Relaxed crystal structures

RbAuBr2 (R-3m), relaxed in r2SCAN+rVV10:
{"group": "R-3m", "cell": {"a": 6.218, "c": 11.479}, "sites": [["Au", "3a", 0, 0, 0], ["Rb", "3b", 0, 0, 0.5], ["Br", "6c", 0, 0, 0.2105]]}

Rb3BiBr6 (P21/c), relaxed in r2SCAN+rVV10:
{"group": "P2_1/n", "cell": {"a": 7.781, "b": 8.717, "c": 11.362, "beta": 92.62}, "sites": [["Bi", "2a", 0, 0, 0], ["Rb", "2d", 0, 0, 0.5], ["Rb", "4e", 0.5408, 0.9069, 0.2469], ["Br", "4e", 0.1396, 0.0554, 0.233], ["Br", "4e", 0.6956, 0.1662, 0.0537], ["Br", "4e", 0.1521, 0.2834, 0.927]]}

Rb3IrBr6 (P21/c), relaxed in r2SCAN+rVV10:
{"group": "P2_1/n", "cell": {"a": 7.567, "b": 8.109, "c": 11.147, "beta": 89.65}, "sites": [["Ir", "2a", 0, 0, 0], ["Rb", "2d", 0, 0, 0.5], ["Rb", "4e", 0.5294, 0.9195, 0.2562], ["Br", "4e", 0.0872, 0.0144, 0.2154], ["Br", "4e", 0.7222, 0.1575, 0.0431], ["Br", "4e", 0.1539, 0.2671, 0.9573]]}

RbTlBr2 (Amm2), relaxed in r2SCAN+rVV10:
{"group": "Amm2", "cell": {"a": 5.192, "b": 4.293, "c": 12.461}, "sites": [["Rb", "2a", 0, 0, 0.378], ["Br", "2a", 0, 0, 0.1068], ["Tl", "2b", 0.5, 0, 0.6049], ["Br", "2b", 0.5, 0, 0.8491]]}
